Relaxed structures: Cmcm ZrGe2(010) on Fm-3m Co2FeGa(110)

3 cells of ZrGe2(010) on 2 of Co2FeGa(110), with [100] along [1-10]; the film is strained by +4.9% and +0.2% in the plane and −1.8% along its normal. The learned potential PET-MAD placed the film on the substrate, for up to three pairs of terminations. DFT then relaxed up to 6 Å on each side of the interface, with the rest of the substrate held and the rest of the film rigid, and the same atoms of each slab alone.

The interface (24 Co, 12 Fe, 12 Ga, 24 Ge and 12 Zr atoms), relaxed in r2SCAN+rVV10:
84
Lattice="3.9973 0 0 0 11.306 0 0 0 38.4" pbc="T T F"
Ga 1.999 0 6.75
Co 0 1.413 6.75
Fe 1.999 2.827 6.75
Co 0 4.24 6.75
Ga 1.999 5.653 6.75
Co 0 7.066 6.75
Fe 1.999 8.479 6.75
Co 0 9.893 6.75
Fe 0 0 8.748
Co 1.999 1.413 8.748
Ga 0 2.827 8.748
Co 1.999 4.24 8.748
Fe 0 5.653 8.748
Co 1.999 7.066 8.748
Ga 0 8.479 8.748
Co 1.999 9.893 8.748
Ga 1.999 0 10.747
Co 0 1.413 10.747
Fe 1.999 2.827 10.747
Co 0 4.24 10.747
Ga 1.999 5.653 10.747
Co 0 7.066 10.747
Fe 1.999 8.479 10.747
Co 0 9.893 10.747
Fe 3.993 0 12.739
Co 1.995 1.417 12.748
Fe 0 5.653 12.739
Co 1.995 9.888 12.749
Ga 3.992 2.829 12.751
Co 1.993 4.241 12.756
Co 1.993 7.065 12.756
Ga 3.992 8.477 12.751
Ga 1.968 0 14.734
Fe 2.004 2.821 14.747
Fe 2.005 8.485 14.748
Co 3.974 1.399 14.756
Co 0.019 4.262 14.755
Ga 2.027 5.654 14.769
Co 0.02 7.044 14.756
Co 3.974 9.907 14.756
Ga 0.043 2.854 16.676
Ga 0.047 8.451 16.676
Fe 3.851 0 16.779
Co 1.896 1.385 16.758
Co 2.092 4.218 16.815
Fe 0.181 5.652 16.762
Co 2.095 7.088 16.821
Co 1.899 9.921 16.756
Ge 2.656 5.645 18.693
Ge 2.962 1.827 18.775
Ge 2.954 9.454 18.775
Zr 0.81 3.755 19.436
Zr 0.804 7.529 19.438
Zr 1.005 11.295 19.485
Ge 0.9 1.876 21.631
Ge 2.842 3.766 21.601
Ge 0.851 5.642 21.623
Ge 2.84 7.518 21.602
Ge 0.899 9.409 21.631
Ge 2.916 11.295 21.62
Zr 2.874 1.873 23.796
Zr 2.874 5.642 23.796
Zr 2.874 9.411 23.796
Ge 0.875 3.758 24.468
Ge 0.875 7.527 24.468
Ge 0.875 11.296 24.468
Ge 0.877 1.874 26.215
Ge 0.877 5.643 26.215
Ge 0.877 9.412 26.215
Zr 2.875 3.759 26.893
Zr 2.875 7.527 26.893
Zr 2.875 11.296 26.893
Ge 2.877 1.873 29.109
Ge 0.878 3.758 29.074
Ge 2.877 5.641 29.109
Ge 0.878 7.527 29.074
Ge 2.877 9.41 29.109
Ge 0.878 11.295 29.074
Zr 0.872 1.875 31.222
Zr 0.872 5.643 31.222
Zr 0.872 9.412 31.222
Ge 2.873 3.762 31.693
Ge 2.873 7.53 31.693
Ge 2.873 11.299 31.693

The strained slab of Cmcm ZrGe2(010) alone (24 Ge and 12 Zr atoms), relaxed in r2SCAN+rVV10:
36
Lattice="3.9973 0 0 0 11.306 0 0 0 25.92" pbc="T T F"
Ge 2.867 1.872 6.511
Ge 2.867 5.64 6.511
Ge 2.867 9.409 6.511
Zr 0.869 3.756 7.076
Zr 0.868 7.525 7.076
Zr 0.869 11.293 7.076
Ge 0.872 1.871 9.241
Ge 2.87 3.755 9.224
Ge 0.872 5.64 9.241
Ge 2.87 7.524 9.224
Ge 0.872 9.409 9.241
Ge 2.87 11.293 9.224
Zr 2.868 1.871 11.405
Zr 2.868 5.64 11.405
Zr 2.868 9.409 11.405
Ge 0.87 3.756 12.078
Ge 0.87 7.525 12.078
Ge 0.87 11.294 12.078
Ge 0.872 1.872 13.825
Ge 0.872 5.641 13.825
Ge 0.872 9.41 13.825
Zr 2.87 3.757 14.502
Zr 2.87 7.525 14.502
Zr 2.87 11.294 14.502
Ge 2.872 1.871 16.719
Ge 0.873 3.756 16.684
Ge 2.872 5.639 16.719
Ge 0.873 7.525 16.684
Ge 2.872 9.408 16.719
Ge 0.873 11.293 16.684
Zr 0.866 1.873 18.831
Zr 0.866 5.641 18.831
Zr 0.866 9.41 18.831
Ge 2.868 3.76 19.303
Ge 2.868 7.528 19.303
Ge 2.868 11.297 19.303

The interface (24 Co, 12 Fe, 12 Ga, 24 Ge and 12 Zr atoms), relaxed in r2SCAN+rVV10:
84
Lattice="3.9973 0 0 0 11.306 0 0 0 38.4" pbc="T T F"
Ga 1.999 0 6.81
Co 0 1.413 6.81
Fe 1.999 2.827 6.81
Co 0 4.24 6.81
Ga 1.999 5.653 6.81
Co 0 7.066 6.81
Fe 1.999 8.479 6.81
Co 0 9.893 6.81
Fe 0 0 8.809
Co 1.999 1.413 8.809
Ga 0 2.827 8.809
Co 1.999 4.24 8.809
Fe 0 5.653 8.809
Co 1.999 7.066 8.809
Ga 0 8.479 8.809
Co 1.999 9.893 8.809
Ga 1.999 0 10.808
Co 0 1.413 10.808
Fe 1.999 2.827 10.808
Co 0 4.24 10.808
Ga 1.999 5.653 10.808
Co 0 7.066 10.808
Fe 1.999 8.479 10.808
Co 0 9.893 10.808
Fe 0 0.007 12.828
Co 1.999 1.408 12.839
Ga 0 2.812 12.822
Co 1.999 4.214 12.798
Fe 0 5.65 12.786
Co 1.999 7.075 12.783
Ga 0 8.488 12.8
Co 1.999 9.911 12.813
Ga 1.999 5.644 14.706
Fe 1.999 8.481 14.742
Fe 2 2.829 14.844
Co 0.001 4.267 14.801
Co 0.001 7.054 14.795
Co 0.001 9.877 14.84
Ga 1.999 0.001 14.87
Co 0.001 1.416 14.884
Co 1.999 7.046 16.629
Ga 0.002 2.956 16.798
Co 2 4.365 16.76
Fe 0.002 11.231 16.801
Fe 0.001 5.702 16.899
Ga 0.001 8.404 16.872
Co 2 9.794 16.853
Co 2.001 1.414 16.979
Ge 0.006 1.469 18.969
Zr 2.005 3.391 19.114
Zr 2.005 7.217 19.05
Zr 2.005 10.937 19.177
Ge 0.007 5.318 19.565
Ge 0.007 9.072 19.648
Ge 0.007 3.381 21.298
Ge 0.007 7.177 21.431
Ge 0.007 11.018 21.376
Zr 2.006 1.551 22.081
Zr 2.006 5.298 22.069
Zr 2.006 9.073 22.093
Ge 0.008 1.539 24.232
Ge 2.004 3.423 24.246
Ge 0.008 5.308 24.232
Ge 2.004 7.192 24.246
Ge 0.008 9.076 24.232
Ge 2.004 10.96 24.246
Zr 0.007 3.424 26.406
Zr 0.007 7.192 26.406
Zr 0.007 10.961 26.406
Ge 2.006 1.54 27.079
Ge 2.006 5.309 27.079
Ge 2.006 9.077 27.079
Ge 2.001 3.422 28.962
Ge 2.001 7.19 28.962
Ge 2.001 10.959 28.962
Zr 0.003 1.537 29.336
Zr 0.003 5.305 29.336
Zr 0.003 9.074 29.336
Ge 2.001 1.537 31.611
Ge 0.007 3.427 31.611
Ge 2.001 5.305 31.611
Ge 0.007 7.196 31.611
Ge 2.001 9.074 31.611
Ge 0.007 10.964 31.611

The strained slab of Cmcm ZrGe2(010) alone (24 Ge and 12 Zr atoms), relaxed in r2SCAN+rVV10:
36
Lattice="3.9973 0 0 0 11.306 0 0 0 25.6" pbc="T T F"
Ge 0.012 1.537 6.563
Ge 0.012 5.305 6.563
Ge 0.012 9.074 6.563
Zr 2.01 3.421 6.662
Zr 2.01 7.19 6.663
Zr 2.01 10.958 6.662
Ge 0.013 3.424 8.679
Ge 0.013 7.193 8.679
Ge 0.013 10.961 8.679
Zr 2.012 1.54 9.487
Zr 2.012 5.308 9.486
Zr 2.012 9.077 9.487
Ge 0.014 1.54 11.628
Ge 2.01 3.424 11.643
Ge 0.014 5.308 11.628
Ge 2.01 7.192 11.643
Ge 0.014 9.077 11.628
Ge 2.01 10.961 11.643
Zr 0.013 3.424 13.802
Zr 0.013 7.193 13.802
Zr 0.013 10.962 13.802
Ge 2.012 1.541 14.475
Ge 2.012 5.309 14.475
Ge 2.012 9.078 14.475
Ge 2.007 3.422 16.359
Ge 2.007 7.191 16.359
Ge 2.007 10.96 16.359
Zr 0.009 1.537 16.733
Zr 0.009 5.306 16.733
Zr 0.009 9.075 16.733
Ge 2.006 1.537 19.007
Ge 0.012 3.428 19.007
Ge 2.006 5.306 19.007
Ge 0.012 7.196 19.007
Ge 2.006 9.075 19.007
Ge 0.012 10.965 19.007

The interface (24 Co, 12 Fe, 12 Ga, 24 Ge and 12 Zr atoms), relaxed in r2SCAN+rVV10:
84
Lattice="3.9973 0 0 0 11.306 0 0 0 38.4" pbc="T T F"
Ga 1.999 0 6.885
Co 0 1.413 6.885
Fe 1.999 2.827 6.885
Co 0 4.24 6.885
Ga 1.999 5.653 6.885
Co 0 7.066 6.885
Fe 1.999 8.479 6.885
Co 0 9.893 6.885
Fe 0 0 8.883
Co 1.999 1.413 8.883
Ga 0 2.827 8.883
Co 1.999 4.24 8.883
Fe 0 5.653 8.883
Co 1.999 7.066 8.883
Ga 0 8.479 8.883
Co 1.999 9.893 8.883
Ga 1.999 0 10.882
Co 0 1.413 10.882
Fe 1.999 2.827 10.882
Co 0 4.24 10.882
Ga 1.999 5.653 10.882
Co 0 7.066 10.882
Fe 1.999 8.479 10.882
Co 0 9.893 10.882
Co 1.996 1.406 12.891
Ga 3.995 2.826 12.869
Co 1.997 4.245 12.887
Fe 0.001 5.658 12.864
Co 2.001 7.074 12.905
Ga 0.002 8.482 12.874
Co 2 9.891 12.908
Fe 0.001 11.303 12.867
Co 0.001 1.391 14.876
Fe 2.003 2.829 14.853
Co 0 4.262 14.873
Ga 2.003 5.662 14.907
Co 0.005 7.053 14.887
Fe 1.992 8.483 14.913
Co 0.002 9.909 14.897
Ga 2.002 11.296 14.922
Fe 0.014 0.011 16.848
Ga 0.035 2.829 16.773
Fe 0.022 5.651 16.843
Ga 3.968 8.473 16.785
Co 2.004 1.449 16.918
Co 1.99 4.215 16.906
Co 2.003 7.043 17.028
Co 2.001 9.925 17.079
Ge 1.182 0.718 19.045
Ge 2.918 2.704 19.041
Ge 1.082 4.64 19.068
Ge 3.1 6.469 19.103
Ge 1.29 8.361 19.074
Ge 3.175 10.229 19.127
Zr 3.157 0.81 21.221
Zr 3.121 4.592 21.21
Zr 3.242 8.361 21.239
Ge 1.148 2.702 21.921
Ge 1.186 6.472 21.936
Ge 1.204 10.241 21.946
Ge 1.165 0.82 23.707
Ge 1.165 4.589 23.707
Ge 1.165 8.357 23.707
Zr 3.163 2.704 24.385
Zr 3.163 6.473 24.385
Zr 3.163 10.242 24.385
Ge 1.164 2.703 26.544
Ge 1.164 6.471 26.544
Ge 1.164 10.24 26.544
Ge 3.16 0.818 26.558
Ge 3.16 4.587 26.558
Ge 3.16 8.356 26.558
Zr 1.163 0.819 28.686
Zr 1.163 4.587 28.686
Zr 1.163 8.356 28.686
Ge 3.161 2.704 29.482
Ge 3.161 6.472 29.482
Ge 3.161 10.241 29.482
Zr 1.16 2.7 31.469
Zr 1.16 6.469 31.469
Zr 1.16 10.237 31.469
Ge 3.16 0.816 31.595
Ge 3.16 4.585 31.595
Ge 3.16 8.353 31.595

The strained slab of Cmcm ZrGe2(010) alone (24 Ge and 12 Zr atoms), relaxed in r2SCAN+rVV10:
36
Lattice="3.9973 0 0 0 11.306 0 0 0 25.6" pbc="T T F"
Ge 0.926 8.367 6.238
Ge 0.941 0.731 6.328
Ge 2.93 2.697 6.436
Ge 2.934 6.395 6.506
Ge 0.934 4.559 6.599
Ge 2.933 10.214 6.676
Zr 2.934 0.806 8.805
Zr 2.932 8.299 8.788
Zr 2.933 4.547 8.865
Ge 0.934 10.204 9.216
Ge 0.935 2.667 9.256
Ge 0.934 6.433 9.251
Ge 0.935 0.782 11.126
Ge 0.935 4.551 11.126
Ge 0.935 8.319 11.126
Zr 2.933 2.666 11.804
Zr 2.933 6.435 11.804
Zr 2.933 10.204 11.804
Ge 2.93 0.78 13.977
Ge 0.934 2.665 13.963
Ge 2.93 4.549 13.977
Ge 0.934 6.434 13.963
Ge 2.93 8.318 13.977
Ge 0.934 10.202 13.963
Zr 0.932 0.781 16.105
Zr 0.932 4.549 16.105
Zr 0.932 8.318 16.105
Ge 2.931 2.666 16.901
Ge 2.931 6.434 16.901
Ge 2.931 10.203 16.901
Zr 0.93 2.662 18.888
Zr 0.93 6.431 18.888
Zr 0.93 10.2 18.888
Ge 2.929 0.778 19.014
Ge 2.929 4.547 19.014
Ge 2.929 8.315 19.014
